Relaxed surfaces of LiCrPO4F (P-1)

Miller indices refer to the conventional cell with roughly a = 5.3 Å, b = 5.1 Å, c = 7.2 Å, alpha = 107.7°, beta = 107.6°, gamma = 98.0°. A slab's termination, or an adsorbate's site, needn't be the most stable one. Unless it was free, the lattice is the bulk crystal's, which may come from another functional.

A (001) slab (8 Cr, 8 F, 8 Li, 32 O and 8 P atoms, net moment 24 μB), relaxed in r2SCAN+U:
64
Lattice="5.2722 0 0 1.4866 10.1344 0 0 0 26.9174" pbc="T T F"
O 2.445 3.016 6.075
O 3.527 9.393 6.151
Cr 1.937 1.064 6.296
O 3.668 6.941 6.764
Li 4.717 5.552 7.34
P 3.661 8.311 7.322
F 0.507 1.331 7.512
P 3.034 2.999 7.499
O 3.174 1.411 7.599
F 1.074 6.233 7.598
O 4.402 3.619 7.791
O 4.986 8.673 8.063
O 2.479 8.647 8.279
Li 4.421 0.106 8.384
O 2.017 3.525 8.516
Cr 6.326 7.473 8.945
Cr 0.425 2.598 9.068
O 4.853 6.462 9.755
O 4.217 1.535 9.867
O 1.634 1.402 10.045
O 2.332 6.419 10.035
F 5.544 3.835 10.533
F 6.282 8.864 10.459
P 3.693 6.606 10.709
P 2.983 1.592 10.778
Li 2.709 9.687 10.938
Li 1.904 4.755 11.027
O 2.959 2.935 11.55
O 3.728 7.987 11.451
O 2.996 0.406 11.747
O 3.708 5.498 11.787
Cr 5.358 8.854 12.161
Cr 4.583 3.85 12.258
O 6.228 7.203 12.631
O 5.46 2.162 12.67
O 1.708 9.766 12.869
O 0.937 4.716 12.968
Li 2.764 7.951 13.385
Li 1.956 3.015 13.473
P 0.199 0.976 13.638
P 0.977 6.097 13.711
F 4.397 8.869 13.884
F 3.662 3.839 13.958
O 1.548 1.165 14.371
O 2.34 6.284 14.378
O 4.235 1.034 14.548
O 5.094 6.242 14.673
Cr 4.244 10.107 15.35
Cr 3.613 5.227 15.475
O 2.655 9.177 15.903
Li 4.036 2.459 16.028
O 2.184 4.054 16.134
O 4.95 4.027 16.359
O 5.541 9.084 16.622
O 5.283 1.157 16.814
F 3.593 6.466 16.82
F 2.675 1.239 16.905
P 1.637 9.703 16.918
Li 5.233 7.145 17.031
P 1.006 4.391 17.095
O 1.001 5.764 17.646
Cr 1.245 1.505 18.121
O 1.142 3.311 18.267
O 2.223 9.689 18.343

A (001) slab with H added as an adsorbate (8 Cr, 8 F, 1 H, 8 Li, 32 O and 8 P atoms, net moment 25 μB), relaxed in r2SCAN+U with the first 17 atoms held:
65
Lattice="5.2722 0 0 1.4866 10.1344 0 0 0 26.9174" pbc="T T F"
O 2.445 3.016 6.075
O 3.527 9.393 6.151
Cr 1.937 1.064 6.296
O 3.668 6.941 6.764
Li 4.717 5.552 7.34
P 3.661 8.311 7.322
F 0.507 1.331 7.512
P 3.034 2.999 7.499
O 3.174 1.411 7.599
F 1.074 6.233 7.598
O 4.402 3.619 7.791
O 4.986 8.673 8.063
O 2.479 8.647 8.279
Li 4.421 0.106 8.384
O 2.017 3.525 8.516
Cr 6.326 7.473 8.945
Cr 0.425 2.598 9.068
O 4.848 6.465 9.755
O 4.219 1.535 9.862
O 1.635 1.403 10.041
O 2.329 6.419 10.044
F 5.549 3.841 10.528
F 6.279 8.857 10.464
P 3.691 6.611 10.714
P 2.984 1.591 10.773
Li 2.702 9.684 10.948
Li 1.918 4.745 11.012
O 2.963 2.939 11.539
O 3.723 7.992 11.452
O 2.997 0.409 11.743
O 3.715 5.501 11.791
Cr 4.588 3.845 12.247
Cr 5.35 8.859 12.169
O 5.457 2.157 12.636
O 6.201 7.199 12.668
O 1.709 9.768 12.864
O 0.944 4.708 12.982
Li 1.982 2.975 13.447
Li 2.737 8.03 13.452
P 0.219 0.986 13.629
P 0.995 6.083 13.722
F 4.406 8.868 13.881
F 3.665 3.84 13.954
O 1.575 1.185 14.329
O 2.374 6.284 14.363
O 4.281 1.055 14.56
O 5.157 6.188 14.758
Cr 2.781 0.013 15.365
Cr 3.597 5.203 15.451
O 2.679 9.184 15.884
Li 4.142 2.3 16.12
O 2.096 4.098 16.093
O 4.886 3.984 16.442
O 5.563 9.073 16.57
F 2.719 1.274 16.802
F 3.564 6.414 16.822
Li 5.214 7.173 16.824
O 5.335 1.114 16.928
P 1.66 9.679 16.924
P 0.952 4.453 17.035
O 0.927 5.786 17.673
O 1.21 3.4 18.35
Cr 1.192 1.305 18.433
O 2.197 9.497 18.36
H 1.161 3.973 19.124

A (001) slab with H added as an adsorbate (8 Cr, 8 F, 1 H, 8 Li, 32 O and 8 P atoms, net moment 25 μB), relaxed in r2SCAN+U with the first 17 atoms held:
65
Lattice="5.2722 0 0 1.4866 10.1344 0 0 0 26.9174" pbc="T T F"
O 2.445 3.016 6.075
O 3.527 9.393 6.151
Cr 1.937 1.064 6.296
O 3.668 6.941 6.764
Li 4.717 5.552 7.34
P 3.661 8.311 7.322
F 0.507 1.331 7.512
P 3.034 2.999 7.499
O 3.174 1.411 7.599
F 1.074 6.233 7.598
O 4.402 3.619 7.791
O 4.986 8.673 8.063
O 2.479 8.647 8.279
Li 4.421 0.106 8.384
O 2.017 3.525 8.516
Cr 6.326 7.473 8.945
Cr 0.425 2.598 9.068
O 4.865 6.438 9.769
O 4.218 1.54 9.852
O 1.634 1.387 10.031
O 2.338 6.434 10.037
F 6.311 8.859 10.458
F 5.525 3.829 10.55
P 3.699 6.61 10.716
P 2.982 1.588 10.758
Li 1.857 4.806 11.022
Li 2.738 9.658 10.958
O 3.762 7.993 11.439
O 2.94 2.935 11.524
O 3.019 0.41 11.732
O 3.68 5.505 11.804
Cr 5.385 8.861 12.152
Cr 4.537 3.841 12.271
O 5.478 2.165 12.639
O 6.211 7.208 12.704
O 1.754 9.776 12.891
O 0.845 4.718 13.017
Li 1.954 3.011 13.343
P 0.32 1.001 13.629
Li 2.748 7.937 13.668
P 6.086 6.093 13.764
F 4.442 8.907 13.836
F 3.539 3.835 13.962
O 1.687 1.224 14.311
O 2.099 6.231 14.576
O 4.83 6.249 14.611
O 4.467 1.099 14.66
Cr 2.952 0.034 15.296
Cr 3.435 5.143 15.543
O 2.921 9.137 15.897
Li 4.641 2.156 16.297
O 4.857 4.089 16.342
O 5.729 9.07 16.332
O 2.073 4.043 16.565
Li 4.966 7.3 16.605
F 3.079 1.262 16.77
F 3.422 6.413 16.87
P 1.831 9.444 16.942
P 0.743 4.607 17.279
O 0.413 0.763 17.408
O 6.042 6.074 17.496
Cr 1.749 2.289 17.716
H 1.942 7.573 18.018
O 2.038 8.536 18.194
O 0.676 3.687 18.516

A (001) slab with H added as an adsorbate (8 Cr, 8 F, 1 H, 8 Li, 32 O and 8 P atoms, net moment 25 μB), relaxed in r2SCAN+U with the first 17 atoms held:
65
Lattice="5.2722 0 0 1.4866 10.1344 0 0 0 26.9174" pbc="T T F"
O 2.445 3.016 6.075
O 3.527 9.393 6.151
Cr 1.937 1.064 6.296
O 3.668 6.941 6.764
Li 4.717 5.552 7.34
P 3.661 8.311 7.322
F 0.507 1.331 7.512
P 3.034 2.999 7.499
O 3.174 1.411 7.599
F 1.074 6.233 7.598
O 4.402 3.619 7.791
O 4.986 8.673 8.063
O 2.479 8.647 8.279
Li 4.421 0.106 8.384
O 2.017 3.525 8.516
Cr 6.326 7.473 8.945
Cr 0.425 2.598 9.068
O 4.845 6.466 9.754
O 4.22 1.534 9.863
O 1.635 1.406 10.04
O 2.325 6.418 10.048
F 5.558 3.849 10.526
F 6.283 8.853 10.473
P 3.689 6.617 10.716
P 2.984 1.59 10.772
Li 1.933 4.742 11.011
Li 2.699 9.688 10.971
O 2.967 2.941 11.536
O 3.722 7.995 11.451
O 2.992 0.409 11.741
O 3.715 5.505 11.795
Cr 4.594 3.847 12.236
Cr 5.343 8.86 12.175
O 5.462 2.162 12.631
O 6.213 7.211 12.711
O 1.687 9.775 12.879
O 0.932 4.715 13.014
Li 1.983 2.949 13.474
Li 2.701 8.065 13.534
P 0.188 1 13.639
P 0.983 6.086 13.751
F 3.671 3.85 13.941
F 4.39 8.871 13.875
O 1.536 1.182 14.355
O 2.349 6.267 14.431
O 4.226 1.09 14.532
O 5.121 6.211 14.771
Cr 2.768 0.006 15.373
Cr 3.609 5.145 15.436
O 2.695 9.128 15.903
O 2.16 3.996 16.069
Li 4.073 2.297 16.207
O 4.92 4 16.43
O 5.567 9.033 16.508
Li 5.13 7.182 16.648
F 2.706 1.208 16.833
O 5.326 1.081 16.86
F 3.524 6.311 16.915
P 1.651 9.661 16.915
P 1.024 4.207 17.081
O 1.065 5.748 17.514
H 1.996 6.082 17.506
O 1.188 3.335 18.308
O 2.123 9.476 18.361
Cr 1.079 1.36 18.453

A (001) slab with H added as an adsorbate (8 Cr, 8 F, 1 H, 8 Li, 32 O and 8 P atoms, net moment 25 μB), relaxed in r2SCAN+U with the first 17 atoms held:
65
Lattice="5.2722 0 0 1.4866 10.1344 0 0 0 26.9174" pbc="T T F"
O 2.445 3.016 6.075
O 3.527 9.393 6.151
Cr 1.937 1.064 6.296
O 3.668 6.941 6.764
Li 4.717 5.552 7.34
P 3.661 8.311 7.322
F 0.507 1.331 7.512
P 3.034 2.999 7.499
O 3.174 1.411 7.599
F 1.074 6.233 7.598
O 4.402 3.619 7.791
O 4.986 8.673 8.063
O 2.479 8.647 8.279
Li 4.421 0.106 8.384
O 2.017 3.525 8.516
Cr 6.326 7.473 8.945
Cr 0.425 2.598 9.068
O 4.878 6.414 9.764
O 4.214 1.544 9.855
O 1.629 1.386 10.036
O 2.347 6.437 10.025
F 6.321 8.857 10.465
F 5.526 3.823 10.559
P 3.708 6.612 10.705
P 2.978 1.589 10.761
Li 1.849 4.821 10.999
Li 2.743 9.647 10.987
O 3.786 8.005 11.396
O 2.93 2.939 11.524
O 3.021 0.417 11.741
O 3.675 5.512 11.799
Cr 5.383 8.86 12.15
Cr 4.521 3.847 12.269
O 5.465 2.171 12.656
O 6.205 7.213 12.73
O 1.741 9.781 12.916
O 0.82 4.722 13.034
Li 1.932 3.017 13.333
P 0.304 1.007 13.644
P 6.052 6.096 13.775
F 4.425 8.922 13.828
F 3.508 3.843 13.956
Li 2.712 7.98 13.976
O 1.668 1.231 14.337
O 2.035 6.212 14.641
O 4.775 6.267 14.598
O 4.448 1.108 14.676
Cr 2.941 0.031 15.292
Cr 3.42 5.125 15.541
O 2.898 9.097 15.852
Li 4.625 2.149 16.31
O 4.878 4.079 16.287
O 5.714 9.038 16.311
O 2.088 4.008 16.592
Li 4.969 7.256 16.608
F 3.08 1.217 16.802
F 3.423 6.382 16.885
P 1.819 9.403 16.918
P 0.738 4.568 17.266
O 0.414 0.716 17.392
O 6.038 6.031 17.507
Cr 1.736 2.245 17.72
H 1.96 7.524 17.979
O 2.041 8.487 18.16
O 0.622 3.627 18.485

A (001) slab (8 Cr, 8 F, 8 Li, 32 O and 8 P atoms, net moment 24 μB), relaxed in r2SCAN+U with the first 17 atoms held:
64
Lattice="5.2722 0 0 1.4866 10.1344 0 0 0 26.9174" pbc="T T F"
O 2.445 3.016 6.075
O 3.527 9.393 6.151
Cr 1.937 1.064 6.296
O 3.668 6.941 6.764
Li 4.717 5.552 7.34
P 3.661 8.311 7.322
F 0.507 1.331 7.512
P 3.034 2.999 7.499
O 3.174 1.411 7.599
F 1.074 6.233 7.598
O 4.402 3.619 7.791
O 4.986 8.673 8.063
O 2.479 8.647 8.279
Li 4.421 0.106 8.384
O 2.017 3.525 8.516
Cr 6.326 7.473 8.945
Cr 0.425 2.598 9.068
O 4.88 6.413 9.764
O 4.216 1.542 9.853
O 1.633 1.387 10.036
O 2.353 6.443 10.022
F 5.523 3.834 10.549
F 6.309 8.857 10.468
P 3.712 6.616 10.707
P 2.981 1.586 10.761
Li 1.861 4.817 10.962
Li 2.74 9.629 10.996
O 3.791 8.007 11.396
O 2.938 2.942 11.521
O 3.026 0.42 11.748
O 3.674 5.505 11.792
Cr 5.382 8.861 12.161
Cr 4.529 3.848 12.259
O 5.478 2.171 12.6
O 6.175 7.191 12.685
O 1.761 9.777 12.895
O 0.838 4.706 13.032
Li 1.95 3.016 13.281
P 0.322 1.012 13.596
P 6.022 6.097 13.741
F 4.476 8.933 13.895
F 3.522 3.842 13.991
O 1.683 1.264 14.285
Li 2.773 8.01 14.255
O 4.709 6.241 14.505
O 4.442 1.133 14.6
O 1.969 6.237 14.659
Cr 2.956 0.097 15.314
Cr 3.403 5.221 15.513
O 2.864 9.26 15.869
Li 4.547 2.31 16.056
O 4.745 4.156 16.436
O 5.713 9.265 16.513
O 1.939 4.02 16.605
F 3.042 1.442 16.757
F 3.421 6.492 16.823
P 1.875 9.633 17.022
O 0.425 1.136 17.097
P 5.909 4.662 17.34
Li 4.835 7.577 17.376
O 5.972 6.089 17.644
Cr 1.65 2.382 17.655
O 2.238 9.085 18.334
O 0.659 3.658 18.557
